Relaxed surfaces of InSi2Sb (I-42d)

Miller indices refer to the conventional cell with roughly a = 6.0 Å, c = 11.9 Å. A slab's termination, or an adsorbate's site, needn't be the most stable one. Unless it was free, the lattice is the bulk crystal's, which may come from another functional.

A (312) slab (12 In, 12 Sb and 24 Si atoms), relaxed in r2SCAN+rVV10 with the first 16 atoms held:
48
Lattice="7.343 0 0 -2.531 16.2797 0 0 0 23.8719" pbc="T T F"
In 4.874 0.73 10.799
In 6.077 4.8 10.799
Sb -0.063 8.869 10.799
Sb 1.14 12.939 10.799
Si 3.628 5.538 11.246
Si 2.425 1.462 11.254
Si 4.825 9.615 11.25
Si -1.315 13.679 11.259
Sb 2.406 3.686 12.613
Sb 3.609 7.756 12.613
In 4.812 11.826 12.613
In -1.328 15.896 12.613
Si 6.096 0.354 13.06
Si -0.05 4.432 13.064
Si 1.153 8.496 13.073
Si 2.362 12.559 13.069
Sb -1.006 7.716 7.146
Sb 4.721 2.265 7.187
Si 4.447 12.096 7.155
Si -1.596 16.031 7.325
In -0.827 10.635 7.64
In 0.983 15.9 7.75
Si 4.039 7.896 8.174
Si 2.824 3.515 8.288
In 3.55 10.293 8.897
Sb 4.958 14.023 8.89
Sb 1.056 1.788 8.994
In 2.44 6.024 8.977
Si 5.986 2.597 9.449
Si -0.061 6.691 9.355
Si 1.075 10.756 9.407
Si 2.502 14.731 9.463
Sb 6.149 2.512 14.398
In 1.057 10.726 14.425
Sb 2.294 14.776 14.446
In -0.417 7.116 14.638
Si 3.763 3.285 14.85
Si -1.311 11.534 14.88
Si -0.207 15.453 14.944
Si 4.508 7.828 15.069
Si 0.591 4.992 15.466
In 3.127 5.699 15.507
In 2.01 1.594 15.802
Si 2.955 11.548 15.962
Sb -1.265 13.592 16.466
Sb 4.855 9.936 16.58
Si 3.423 13.72 16.58
Si -0.018 3.026 16.687

A (116) slab (12 In, 12 Sb and 24 Si atoms), relaxed in r2SCAN+rVV10 with the first 20 atoms held:
48
Lattice="8.515 0 0 0 14.1042 0 0 0 25.1757" pbc="T T F"
Sb 2.129 1.879 10.782
In 6.386 1.879 10.782
Sb 0 8.931 10.782
In 4.257 8.931 10.782
Si 2.124 4.446 11.231
Si 6.391 4.436 11.236
Si 0.005 11.498 11.231
Si 4.252 11.489 11.236
In 0 5.076 12.588
Sb 4.257 5.076 12.588
In 2.129 12.128 12.588
Sb 6.386 12.128 12.588
Si 2.134 0.581 13.042
Si 6.381 0.59 13.037
Si 4.263 7.642 13.037
Si 8.51 7.633 13.042
Sb 0 1.22 14.394
In 4.257 1.22 14.394
Sb 2.129 8.272 14.394
In 6.386 8.272 14.394
Si 5.031 5.464 7.307
Sb 0.867 3.256 7.425
In 3.729 3.275 7.923
In 3.04 6.802 8.374
In 0.321 13.097 8.759
Sb 4.654 12.669 8.902
Si 1.035 5.226 9.111
Si 7.026 11.237 9.123
Sb 6.82 5.988 9.214
Si 6.446 8.724 9.219
Si 2.11 9.145 9.197
Si 0.064 1.563 9.266
Si 2.337 11.481 9.299
Si 4.284 1.179 9.423
Si 4.328 3.777 14.873
Si 2.244 10.878 14.901
Si 6.239 10.912 14.95
Si 8.45 4.581 15.111
In 0.003 11.827 15.824
Si 7.431 6.588 16.215
In 2.153 3.781 16.322
Sb 6.315 4.19 16.544
Si 1.206 6.37 16.506
Sb 4.208 11.465 16.553
Si 3.978 0.041 16.67
Si 0.181 0.142 16.751
In 6.299 1.008 17.22
Sb 2.117 1.33 18

A (116) slab (12 In, 12 Sb and 24 Si atoms), relaxed in r2SCAN+rVV10 with the first 20 atoms held:
48
Lattice="8.515 0 0 0 14.1042 0 0 0 25.1757" pbc="T T F"
Sb 2.129 1.879 10.782
In 6.386 1.879 10.782
Sb 0 8.931 10.782
In 4.257 8.931 10.782
Si 2.124 4.446 11.231
Si 6.391 4.436 11.236
Si 0.005 11.498 11.231
Si 4.252 11.489 11.236
In 0 5.076 12.588
Sb 4.257 5.076 12.588
In 2.129 12.128 12.588
Sb 6.386 12.128 12.588
Si 2.134 0.581 13.042
Si 6.381 0.59 13.037
Si 4.263 7.642 13.037
Si 8.51 7.633 13.042
Sb 0 1.22 14.394
In 4.257 1.22 14.394
Sb 2.129 8.272 14.394
In 6.386 8.272 14.394
Si 5.009 5.462 7.303
Sb 0.868 3.25 7.427
In 3.734 3.256 7.913
In 3.014 6.813 8.348
In 0.318 13.088 8.716
Sb 4.619 12.655 8.905
Si 1.03 5.225 9.109
Si 7.014 11.247 9.118
Sb 6.818 5.982 9.192
Si 2.106 9.146 9.201
Si 0.061 1.553 9.265
Si 6.438 8.748 9.257
Si 4.286 1.17 9.425
Si 2.297 11.485 9.38
Si 4.323 3.779 14.872
Si 2.239 10.878 14.904
Si 6.237 10.912 14.953
Si 8.442 4.588 15.113
In 8.513 11.814 15.837
Si 7.43 6.597 16.221
In 2.144 3.779 16.315
Sb 6.308 4.197 16.546
Si 1.206 6.376 16.505
Sb 4.205 11.47 16.552
Si 3.976 0.044 16.671
Si 0.179 0.137 16.751
In 6.299 1.028 17.217
Sb 2.114 1.332 17.996

A (112) slab (6 In, 6 Sb and 12 Si atoms), relaxed in r2SCAN+rVV10 with the first 8 atoms held:
24
Lattice="7.343 0 0 0 8.515 0 0 0 22.1491" pbc="T T F"
Si 2.45 0.005 10.647
Si 6.121 2.124 10.647
Si 2.456 4.252 10.639
Si 6.127 6.391 10.639
In 0 0 11.51
In 3.672 2.129 11.51
Sb 0 4.257 11.51
Sb 3.672 6.386 11.51
Si 5.151 0.201 6.819
Si 1.479 1.928 6.819
Si 5.301 4.386 7.854
Si 1.629 6.257 7.854
In 2.747 3.925 7.972
In 6.419 6.719 7.972
Sb 2.827 0.016 8.072
Sb 6.499 2.113 8.072
Si 7.161 0.175 14.134
Si 3.489 1.954 14.134
Si 0.034 4.176 14.139
Si 3.705 6.468 14.139
In 4.801 4.127 14.461
In 1.13 6.516 14.461
Sb 4.822 0.017 15.274
Sb 1.15 2.112 15.274

A (314) slab (14 In, 14 Sb and 28 Si atoms), relaxed in r2SCAN+rVV10 with the first 20 atoms held:
56
Lattice="7.343 0 0 -2.406 18.3889 0 0 0 27.1919" pbc="T T F"
Sb 2.406 1.325 11.991
Si 1.19 3.63 11.989
In 4.874 10.52 11.991
Si 3.653 12.812 11.993
Sb 6.077 3.297 12.794
Si 4.856 5.599 12.8
In 1.203 12.491 12.794
Si -0.013 14.787 12.788
In 2.406 5.268 13.597
Si 1.184 7.561 13.599
Sb 4.874 14.463 13.597
Si 3.659 16.768 13.595
Si 2.387 0.347 14.406
In 6.077 7.24 14.4
Si 4.862 9.535 14.394
Sb 1.203 16.434 14.4
In 7.28 0.017 15.203
Si 6.059 2.309 15.205
Sb 2.406 9.211 15.203
Si 1.19 11.516 15.201
Sb 1.998 1.16 8.086
In 5.649 2.836 8.197
Si 2.299 16.881 8.866
Si 4.341 0.753 9.16
Si 0.045 7.309 9.317
Si 4.017 4.492 9.482
Si 0.494 2.657 9.674
In 1.539 5.222 9.681
Sb 4.753 13.94 9.902
Si 3.777 8.977 10.06
Si -0.161 13 10.131
Si 0.771 0.339 10.201
In 0.534 15.627 10.33
Sb 5.089 6.671 10.486
Si 4.439 2.518 10.835
In 3.996 16.753 10.873
Sb 1.402 8.651 11.163
Si -0.062 10.889 11.163
Si 2.269 4.154 16.019
Sb -1.308 11.191 15.96
Si 4.946 13.547 15.992
In 3.671 1.862 16.066
In 2.469 13.497 16.702
Si 5.892 6.103 16.769
Si 1.235 15.828 16.919
Sb -0.138 3.821 17.002
Si 4.353 17.068 17.36
Si 2.348 8.03 17.558
In -1.176 15.022 17.739
Sb 3.495 5.697 17.759
In -0.248 8.059 17.967
Sb 2.076 17.998 18.102
Si -1.341 10.463 18.489
In 3.394 10.123 18.662
Si 1.752 12.134 18.719
Sb -0.517 12.675 19.67

A (211) slab (8 In, 8 Sb and 16 Si atoms), relaxed in r2SCAN+rVV10 with the first 12 atoms held:
32
Lattice="7.343 0 0 -0.0625 11.2437 0 0 0 24.5259" pbc="T T F"
Si 2.425 5.619 10.463
Sb 3.672 0.806 10.788
Si 1.216 1.611 11.123
Sb 2.406 8.033 11.445
Si -0.05 8.842 11.77
In 1.203 4.017 12.102
Si 6.096 4.817 12.424
In 0 0 12.759
Si 4.893 0.797 13.09
Sb 6.077 7.227 13.415
Si 3.622 8.032 13.75
Sb 4.874 3.211 14.072
Si 6.908 10.425 7.285
Sb 1.371 5.404 8.11
In 1.847 10.037 8.206
Sb 7.039 1.356 8.85
Si 4.182 2.374 8.757
Si 1.792 2.85 8.851
Si 6.446 6.18 8.999
In 6.27 8.761 9.298
Si 3.776 9.601 9.85
In 4.785 4.56 10.12
Si 2.315 3.834 14.452
In 3.548 10.469 14.739
Si 1.184 0.031 15.082
In 2.25 6.315 15.233
Si 7.129 7.229 15.879
Si 5.585 0.184 16.176
Sb 1.323 2.313 16.338
Si 6.02 2.565 16.391
In 4.985 5.467 16.655
Sb 0.045 9.753 16.917

A (001) slab (12 In, 12 Sb and 24 Si atoms), relaxed in r2SCAN+rVV10:
48
Lattice="6.021 0 0 0 12.042 0 0 0 32.2883" pbc="T T F"
Si 0.209 4.717 6.89
In 2.215 5.728 8.261
Si 4.749 6.072 8.26
Sb 5.918 8.515 8.492
Sb 5.734 2.759 8.711
In 3.701 0.528 9.117
Si 4.716 10.314 10.027
Si 1.566 1.651 10.129
Si 4.645 4.621 10.175
Si 1.569 7.456 10.153
In 3.081 9.005 11.591
Sb 0.188 11.944 11.566
In 3.022 3.197 11.675
Sb 0.139 6.018 11.77
Si 4.625 1.514 12.988
Si 4.592 7.544 13.158
Si 1.619 10.477 13.152
Si 1.552 4.523 13.308
Sb 3.127 0.002 14.573
In 0.031 2.948 14.653
Sb 3.089 6.059 14.705
In 0.081 9.034 14.661
Si 1.586 1.46 16.093
Si 4.607 4.516 16.144
Si 4.606 10.537 16.144
Si 1.586 7.572 16.195
Sb 3.089 2.972 17.583
In 0.031 6.083 17.635
In 0.081 12.04 17.628
Sb 3.127 9.03 17.715
Si 1.552 4.508 18.98
Si 4.592 1.487 19.13
Si 1.619 10.597 19.136
Si 4.625 7.518 19.301
Sb 0.139 3.014 20.519
In 3.022 5.835 20.613
In 3.081 0.026 20.697
Sb 0.188 9.13 20.723
Si 1.569 1.576 22.135
Si 4.645 4.411 22.114
Si 1.566 7.381 22.16
Si 4.716 10.759 22.261
In 3.701 8.504 23.171
Sb 5.734 6.272 23.578
Sb 5.918 0.516 23.796
Si 4.749 2.96 24.029
In 2.215 3.304 24.027
Si 0.209 4.314 25.398

A (323) slab (14 In, 14 Sb and 28 Si atoms), relaxed in r2SCAN+rVV10 with the first 22 atoms held:
56
Lattice="11.2439 0 0 -4.7546 12.5228 0 0 0 24.9263" pbc="T T F"
In 1.653 10.687 10.44
Si 3.216 1.967 10.638
Sb -2.357 12.022 10.825
Si -0.79 3.3 11.013
Sb 9.632 0.835 11.21
Si 6.436 4.63 11.397
In 5.622 2.171 11.595
Si 2.422 5.968 11.791
In 1.612 3.507 11.98
Si -1.58 7.31 12.178
Sb 8.846 4.843 12.365
Si 5.658 8.644 12.554
Sb 4.836 6.179 12.75
Si 1.641 9.973 12.937
In 0.826 7.514 13.135
Si -2.373 11.311 13.331
In -3.183 8.85 13.52
Si 9.624 0.13 13.718
Sb 4.051 10.186 13.905
Si 5.618 1.464 14.094
Sb 0.041 11.522 14.29
Si 1.6 2.793 14.477
Si 0.681 3.208 7.264
In -0.031 5.675 7.591
In 10.672 1.017 7.675
Sb 7.983 2.01 7.902
Si 7.952 7.78 7.904
Sb 3.129 2.728 8.122
Si 0.69 8.096 8.231
Si 4.276 4.952 8.647
Si -1.339 3.651 8.787
In 6.757 5.771 9.042
In 6.294 9.374 9.182
Si -0.73 10.583 9.196
Sb 2.841 6.969 9.468
Si 6.556 11.964 9.686
Sb -1.474 8.161 9.751
Si 7.296 0.72 10.112
Si 4.098 9.085 10.446
In 0.791 0.314 14.726
Si 9.007 3.984 14.935
In 7.994 1.514 15.159
Si 4.77 5.347 15.255
Si 0.527 6.787 15.638
Sb 3.94 2.86 15.668
In 7.3 5.753 15.724
Sb 0.086 4.224 16.116
In 3.038 7.225 16.096
Si 7.987 8.209 16.054
Si 4.131 9.935 16.468
Si -0.738 10.927 16.805
Si 6.122 11.661 16.844
Sb -0.924 8.308 17.201
Si 3.964 12.396 17.278
In 1.744 11.145 17.489
Sb 6.368 9.304 17.792

A (001) slab (12 In, 12 Sb and 24 Si atoms), relaxed in r2SCAN+rVV10 with the first 24 atoms held:
48
Lattice="8.515 0 0 0 8.515 0 0 0 30.7926" pbc="T T F"
In 2.129 2.129 11.657
Sb 6.386 2.129 11.657
Sb 2.129 6.386 11.657
In 6.386 6.386 11.657
Si 0.005 2.134 13.153
Si 4.252 2.124 13.153
Si 4.263 6.391 13.153
Si 8.51 6.381 13.153
Sb 0 0 14.648
In 4.257 0 14.648
In 0 4.257 14.648
Sb 4.257 4.257 14.648
Si 6.381 0.005 16.144
Si 2.124 4.263 16.144
Si 6.391 4.252 16.144
Si 2.134 8.51 16.144
Sb 2.129 2.129 17.64
In 6.386 2.129 17.64
In 2.129 6.386 17.64
Sb 6.386 6.386 17.64
Si 4.263 2.134 19.136
Si 8.51 2.124 19.136
Si 0.005 6.391 19.136
Si 4.252 6.381 19.136
Si 3.369 2.153 7.234
Si 7.628 6.415 7.234
Si 1.185 2.017 7.855
Si 5.444 6.271 7.852
Sb 4.272 0.036 8.589
In 4.244 4.142 8.636
Sb 0.012 4.296 8.592
In 8.503 8.4 8.639
Si 6.379 0.041 10.141
Si 6.417 4.223 10.138
Si 2.122 4.298 10.141
Si 2.163 8.481 10.138
Sb 4.257 0 20.555
In 4.258 4.257 20.563
In 0 0 20.689
Sb 0 4.257 20.729
Si 6.325 0.127 22.16
Si 6.304 4.083 22.183
Si 2.211 4.434 22.183
Si 2.19 8.392 22.16
In 3.047 2.166 23.101
In 5.47 6.352 23.101
Sb 5.891 2.092 23.806
Sb 2.625 6.426 23.805

A (114) slab (10 In, 10 Sb and 20 Si atoms), relaxed in r2SCAN+rVV10 with the first 16 atoms held:
40
Lattice="8.515 0 0 4.2575 10.4067 0 0 0 25.3603" pbc="T T F"
Sb 4.257 6.879 10.844
In 8.515 6.879 10.844
Si 4.263 9.485 10.841
Si 8.51 9.476 10.847
Si 2.134 2.531 12.071
Si 6.381 2.54 12.065
In 6.386 10.34 12.068
Sb 10.644 10.34 12.068
In 4.257 3.395 13.292
Sb 8.515 3.395 13.292
Si 4.252 5.993 13.295
Si 8.52 6.001 13.289
Sb 6.386 6.857 14.516
In 10.644 6.857 14.516
Si 6.381 9.463 14.513
Si 10.649 9.454 14.519
Si 9.872 9.834 6.783
Sb 5.47 7.611 7.213
In 11.118 7.705 7.695
Si 3.351 2.641 7.911
In 7.384 0.592 8.322
Si 5.394 9.799 8.544
Sb 3.743 0.11 8.559
In 5.36 3.935 8.994
Si 6.278 6.338 9.35
Si 10.584 6.004 9.626
Sb 1.592 3.426 9.73
Si 7.453 2.675 9.863
In 0.038 0.003 15.732
Si 4.124 2.462 15.73
Si 8.551 2.581 15.786
Sb 8.551 10.279 15.773
In 6.281 3.608 16.53
Si 10.672 5.72 16.898
Si 6.151 6.151 17.056
Sb 2.118 3.155 17.223
Si 11.532 9.026 17.473
In 8.55 6.964 17.662
Si 9.35 9.377 18.126
Sb 3.988 6.799 18.409

A (215) slab (12 In, 12 Sb and 24 Si atoms), relaxed in r2SCAN+rVV10 with the first 18 atoms held:
48
Lattice="11.2439 0 0 -3.1834 10.7838 0 0 0 25.2983" pbc="T T F"
Si 7.995 1.596 10.748
Sb 5.581 2.552 10.973
Si 7.205 8.898 11.193
Sb 4.795 9.863 11.42
Si 9.595 5.426 11.646
In 7.193 6.389 11.868
Si 0.753 1.963 12.096
In 9.591 2.916 12.315
Si -0.025 9.271 12.536
Sb -2.439 10.227 12.762
Si 2.369 5.789 12.981
Sb -0.041 6.754 13.209
Si 4.759 2.318 13.435
In 2.357 3.281 13.656
Si 3.977 9.638 13.884
In 1.571 10.592 14.104
Si 6.383 6.163 14.325
Sb 3.969 7.119 14.551
Si 0.392 1.342 7.683
Sb 6.416 5.721 7.939
In 9.436 2.301 8.713
Si 1.793 4.843 8.659
Si 6.347 8.28 8.687
Si 4.274 1.802 8.838
Si 8.679 4.886 8.815
In -2.713 9.86 8.962
In 1.804 10.046 9.198
Si 3.999 8.44 9.42
Sb -0.378 6.174 9.527
Sb 1.75 2.382 9.674
Si -0.353 8.811 10.065
Si 5.651 5.048 10.339
In 3.207 6.133 10.49
Si 8.882 2.835 14.825
Sb 6.399 3.606 14.965
Si 7.957 10.2 15.357
In 8.161 7.613 15.505
In 8.566 0.337 15.57
Si -0.705 6.594 15.761
Si 1.362 3.041 16.096
Si 4.065 0.228 16.55
Sb -0.965 4.116 16.654
In 1.337 8.096 16.692
Si 5.067 2.494 17.028
Sb 1.468 0.63 17.112
In 3.186 4.547 17.121
Si 3.795 7.176 17.194
Sb 6.437 0.519 17.889

A (215) slab (12 In, 12 Sb and 24 Si atoms), relaxed in r2SCAN+rVV10 with the first 18 atoms held:
48
Lattice="11.2439 0 0 -3.1834 10.7838 0 0 0 25.2983" pbc="T T F"
Si 7.995 1.596 10.748
Sb 5.581 2.552 10.973
Si 7.205 8.898 11.193
Sb 4.795 9.863 11.42
Si 9.595 5.426 11.646
In 7.193 6.389 11.868
Si 0.753 1.963 12.096
In 9.591 2.916 12.315
Si -0.025 9.271 12.536
Sb -2.439 10.227 12.762
Si 2.369 5.789 12.981
Sb -0.041 6.754 13.209
Si 4.759 2.318 13.435
In 2.357 3.281 13.656
Si 3.977 9.638 13.884
In 1.571 10.592 14.104
Si 6.383 6.163 14.325
Sb 3.969 7.119 14.551
Si 0.398 1.369 7.685
Sb 6.458 5.727 7.992
In 9.461 2.341 8.746
Si 1.81 4.857 8.672
Si 6.348 8.286 8.698
Si 4.281 1.815 8.829
Si 8.705 4.926 8.956
In -2.724 9.876 8.953
In 1.798 10.056 9.192
Si 3.992 8.449 9.412
Sb -0.336 6.204 9.533
Sb 1.767 2.39 9.68
Si -0.357 8.829 10.07
Si 5.619 5.058 10.367
In 3.214 6.141 10.504
Si 8.885 2.83 14.826
Sb 6.404 3.606 14.956
Si 7.959 10.203 15.363
In 8.149 7.615 15.515
In 8.562 0.332 15.577
Si -0.713 6.595 15.751
Si 1.365 3.04 16.101
Si 4.068 0.262 16.543
Sb -0.964 4.117 16.649
In 1.335 8.097 16.679
Si 5.069 2.512 17.016
Sb 1.466 0.629 17.118
In 3.191 4.55 17.129
Si 3.793 7.181 17.193
Sb 6.422 0.529 17.899

A (312) slab (12 In, 12 Sb and 24 Si atoms), relaxed in r2SCAN+rVV10 with the first 20 atoms held:
48
Lattice="7.343 0 0 -2.531 16.2797 0 0 0 25.2393" pbc="T T F"
Si 1.216 1.853 10.812
Si 2.425 5.916 10.808
Si 3.628 9.992 10.799
Si 4.825 14.069 10.803
In 0 0 12.166
In 1.203 4.07 12.166
Sb 2.406 8.14 12.166
Sb 3.609 12.21 12.166
Si 4.893 0.733 12.622
Si 6.096 4.808 12.613
Si -0.05 8.885 12.617
Si 1.153 12.95 12.626
Sb 4.874 2.956 13.98
Sb 6.077 7.026 13.98
In -0.063 11.096 13.98
In 1.14 15.166 13.98
Si 2.419 3.702 14.432
Si 3.622 7.766 14.441
Si 4.831 11.829 14.436
Si -1.309 15.905 14.427
Si -1.129 15.849 7.379
Sb 0.208 1.713 8.376
Sb 1.402 6.222 8.44
Si -0.558 11.405 8.505
In 3.772 14.985 8.542
Si 4.247 3.109 8.682
Si 1.945 3.588 8.846
Si 0.884 15.336 8.818
In 1.721 10.617 9.192
Si -0.88 6.874 9.419
In -1.169 9.355 10.196
In 4.858 5.068 10.322
Sb -0.045 13.326 10.31
Sb 3.666 1.181 10.371
In 3.573 9.969 15.774
Sb 4.792 14.021 15.844
In 2.428 5.886 15.852
Sb 1.446 1.765 15.97
Si 1.192 10.763 16.244
Si 6.119 2.716 16.312
Si 2.239 14.589 16.298
Si -0.071 6.767 16.41
In 4.39 0.825 16.828
In 5.144 5.208 16.899
Si 5.597 10.585 17.229
Sb 0.169 8.981 17.848
Si -1.402 12.782 17.885
Sb 1.25 12.778 17.888

A (111) slab (24 In, 24 Sb and 48 Si atoms), relaxed in r2SCAN+rVV10 with the first 36 atoms held:
96
Lattice="8.515 0 0 0 25.4008 0 0 0 26.3734" pbc="T T F"
In 0 4.209 11.181
Sb 4.257 4.209 11.181
Sb 0 16.91 11.181
In 4.257 16.91 11.181
Si 0.005 11.97 11.678
Si 4.252 11.967 11.687
Si 4.263 24.671 11.678
Si 8.51 24.667 11.687
Sb 2.129 0.677 12.184
In 6.386 0.677 12.184
In 2.129 13.378 12.184
Sb 6.386 13.378 12.184
Si 2.134 8.435 12.69
Si 6.381 8.439 12.68
Si 2.124 21.139 12.68
Si 6.391 21.135 12.69
Sb 0 9.846 13.187
In 4.257 9.846 13.187
In 0 22.546 13.187
Sb 4.257 22.546 13.187
Si 0.005 4.907 13.683
Si 4.252 4.903 13.693
Si 4.263 17.607 13.683
Si 8.51 17.604 13.693
In 2.129 6.314 14.19
Sb 6.386 6.314 14.19
Sb 2.129 19.014 14.19
In 6.386 19.014 14.19
Si 2.134 1.371 14.696
Si 6.381 1.375 14.686
Si 2.124 14.075 14.686
Si 6.391 14.072 14.696
Sb 0 2.782 15.192
In 4.257 2.782 15.192
In 0 15.483 15.192
Sb 4.257 15.483 15.192
Si 7.17 0.953 6.956
Sb 0.923 5.187 7.165
Si 4.843 13.359 7.412
In 0.77 2.347 7.748
In 3.657 5.08 7.888
Sb 3.169 15.315 7.861
Sb 5.363 2.551 8.144
Si 3.154 9.671 8.238
In 7.045 14.38 8.393
Si 5.367 22.672 8.539
Si 3.057 1.365 8.616
Sb 7.266 24.298 8.591
Si 1.121 14.045 8.655
In 1.257 11.412 8.771
Sb 4.945 11.421 9.26
Si 7.634 18.816 9.33
In 3.304 24.197 9.276
Si 0.427 6.243 9.53
Si 7.472 10.619 9.719
Si 4.619 6.519 9.827
Si 0.842 23.387 9.806
In 0.911 20.697 9.878
Sb 2.421 7.889 10.145
In 6.988 7.928 10.166
Sb 5.704 20.591 10.251
Si 2.198 2.652 10.505
Si 2.036 15.375 10.453
Si 6.323 2.801 10.569
Si 6.425 15.531 10.649
Si 3.222 19.696 10.731
Si 4.153 10.472 15.717
Si 0.006 10.659 15.732
Si 4.331 23.301 15.722
Si 0.114 23.134 15.769
In 6.236 11.949 16.231
Sb 6.53 24.652 16.229
In 2.206 24.695 16.283
Sb 2.146 12.011 16.408
Si 2.186 6.909 16.732
In 8.494 8.226 16.739
Si 2.036 19.863 16.706
Si 6.13 7.004 16.76
Si 6.584 19.535 16.768
In 4.441 20.935 16.762
Sb 4.128 8.508 17.468
In 5.925 4.482 17.567
Si 5.122 15.568 17.627
In 1.533 17.503 17.581
Sb 8.482 21.207 17.561
Si 8.374 3.554 17.68
Si 1.268 15.014 17.697
Si 3.61 3.112 17.762
Si 7.591 15.52 18.194
Si 2.736 0.909 18.349
Si 6.143 13.706 18.409
Sb 1.898 4.991 18.49
In 0.184 1.191 18.73
Sb 6.141 17.707 18.657
Si 6.587 25.029 18.846
Sb 4.855 1.419 19.648

A (301) slab (24 In, 24 Sb and 48 Si atoms), relaxed in r2SCAN+rVV10 with the first 34 atoms held:
96
Lattice="6.021 0 0 0 36.398 0 0 0 26.2161" pbc="T T F"
Si 4.508 15.977 11.129
Si 1.498 34.176 11.129
In 0 8.353 11.376
In 3.011 26.552 11.376
Si 4.516 0.727 11.631
Si 1.505 18.926 11.631
Sb 3.011 11.303 11.871
Sb 0 29.502 11.871
Si 1.513 3.678 12.118
Si 4.523 21.877 12.118
Sb 0 14.253 12.366
Sb 3.011 32.452 12.366
Si 4.516 6.63 12.606
Si 1.505 24.829 12.606
In 3.011 17.203 12.861
In 0 35.402 12.861
Si 1.498 9.579 13.108
Si 4.508 27.778 13.108
In 3.011 1.954 13.355
In 0 20.153 13.355
Si 4.516 12.528 13.61
Si 1.505 30.727 13.61
Sb 0 4.904 13.85
Sb 3.011 23.103 13.85
Si 1.513 15.479 14.098
Si 4.523 33.678 14.098
Sb 3.011 7.855 14.345
Sb 0 26.054 14.345
Si 1.505 0.231 14.585
Si 4.516 18.43 14.585
In 0 10.805 14.84
In 3.011 29.004 14.84
Si 4.508 3.18 15.087
Si 1.498 21.379 15.087
Si 2.79 18.272 7.474
Sb 0.289 5.485 7.709
In 0.889 20.235 7.928
Sb 2.668 24.553 7.902
Si 4.981 35.823 7.995
In 2.191 3.26 8.083
Sb 0.319 26.577 8.232
Sb 2.569 9.171 8.344
Si 1.422 11.618 8.317
Si 0.922 0.927 8.7
Si 2.869 13.451 8.736
Si 4.553 19.213 8.668
In 2.834 16.052 8.91
Si 1.925 33.121 8.922
In 5.073 12.107 9.021
Si 4.476 4.251 9.113
Si 1.611 22.474 9.1
In 5.259 33.423 9.173
In 2.156 30.527 9.421
Si 1.338 7.119 9.523
Si 4.502 25.323 9.625
Sb 0.204 17.488 9.91
Sb 2.985 36.075 9.871
Si 1.399 28.127 10.05
Si 4.295 9.899 10.128
Sb 3.081 20.66 10.401
Sb 5.849 2.521 10.483
Si 1.462 12.841 10.52
Si 4.458 31.265 10.532
In 2.946 5.533 10.847
In 5.977 23.564 10.84
In 2.967 13.792 15.376
In 5.957 31.823 15.369
Si 1.448 6.091 15.684
Si 4.472 24.516 15.697
Sb 2.839 34.835 15.733
Sb 0.071 16.696 15.815
Si 1.285 27.457 16.088
Si 4.409 9.229 16.166
Sb 5.996 1.282 16.345
Sb 3.214 19.868 16.307
Si 1.492 12.033 16.591
Si 4.349 30.237 16.693
In 5.166 6.829 16.795
In 2.248 3.933 17.043
Si 4.622 14.882 17.116
Si 1.465 33.106 17.103
In 2.063 25.249 17.196
Si 4.935 4.235 17.294
In 5.845 21.304 17.306
Si 3.932 0.031 17.516
Si 1.543 18.143 17.548
Si 5.88 23.905 17.48
Si 4.433 25.738 17.899
Sb 5.58 28.185 17.872
Sb 3.329 10.779 17.984
In 5.201 34.097 18.133
Si 1.971 1.534 18.221
Sb 5.679 12.803 18.314
In 3.899 17.122 18.288
Sb 3.299 31.871 18.507
Si 5.8 19.084 18.742

A (100) slab (8 In, 8 Sb and 16 Si atoms), relaxed in r2SCAN+rVV10 with the first 12 atoms held:
32
Lattice="6.021 0 0 0 11.9655 0 0 0 26.382" pbc="T T F"
In 0 0 11.686
In 3.011 2.991 11.686
Sb 0 5.983 11.686
Sb 3.011 8.974 11.686
Si 1.505 1.496 13.184
Si 4.508 4.487 13.191
Si 1.505 7.478 13.198
Si 4.523 10.47 13.191
Sb 3.011 0 14.696
Sb 0 2.991 14.696
In 3.011 5.983 14.696
In 0 8.974 14.696
Si 2.114 8.21 7.15
Si 3.641 9.712 7.945
Sb 2.81 0.184 8.606
Sb 0.183 2.658 8.553
In 0.091 9.077 8.575
In 2.623 6.306 8.814
Si 4.537 1.503 10.113
Si 1.406 4.369 10.087
Si 4.565 7.483 10.103
Si 1.519 10.561 10.191
Si 1.492 4.578 16.191
Si 4.467 1.501 16.279
Si 4.495 7.486 16.269
Si 1.605 10.352 16.295
In 0.388 0.323 17.568
In 2.919 3.094 17.807
Sb 0.2 6.167 17.776
Sb 2.828 8.64 17.829
Si 5.39 3.73 18.437
Si 0.896 2.227 19.232

A (201) slab (14 In, 14 Sb and 28 Si atoms), relaxed in r2SCAN+rVV10 with the first 22 atoms held:
56
Lattice="6.021 0 0 0 24.6769 0 0 0 24.5725" pbc="T T F"
In 0 9.437 10.462
Sb 3.011 21.776 10.462
Si 1.513 4.719 10.826
Si 4.508 17.057 10.826
In 0 0 11.191
Sb 3.011 12.338 11.191
Si 4.516 7.621 11.549
Si 1.505 19.956 11.563
In 3.011 2.901 11.921
Sb 0 15.239 11.921
Si 1.498 10.521 12.286
Si 4.523 22.859 12.286
Sb 0 5.802 12.651
In 3.011 18.14 12.651
Si 1.505 1.085 13.009
Si 4.516 13.42 13.023
Sb 3.011 8.703 13.381
In 0 21.041 13.381
Si 4.508 3.984 13.746
Si 1.513 16.323 13.746
In 0 11.604 14.111
Sb 3.011 23.942 14.111
Sb 2.377 10.808 7.176
Si 3.962 4.775 7.737
Si 2.135 18.662 7.826
In 5.331 22.567 7.89
Sb 3.304 0.394 8.012
In 0.153 12.186 8.504
Si 2.728 2.967 8.624
Si 4.028 20.165 8.588
Sb 0.002 3.592 8.994
Si 2.179 8.974 8.996
In 2.628 16.419 9.153
Si 3.896 10.708 9.341
Si 1.498 23.591 9.276
In 3.07 6.49 9.59
Sb 0.114 18.858 9.672
Si 4.484 1.722 10.034
Si 1.405 14.135 9.971
Si 4.484 19.319 14.538
Si 1.405 6.906 14.601
Sb 0.114 2.183 14.901
In 3.07 14.551 14.982
Si 3.896 10.333 15.232
Si 1.498 22.127 15.296
In 2.628 4.622 15.42
Si 2.179 12.067 15.576
Sb 0.002 17.449 15.579
Si 2.728 18.074 15.948
Si 4.028 0.876 15.984
In 0.153 8.856 16.068
Sb 3.304 20.647 16.561
Si 2.135 2.379 16.747
In 5.331 23.151 16.682
Si 3.962 16.267 16.835
Sb 2.377 10.234 17.397
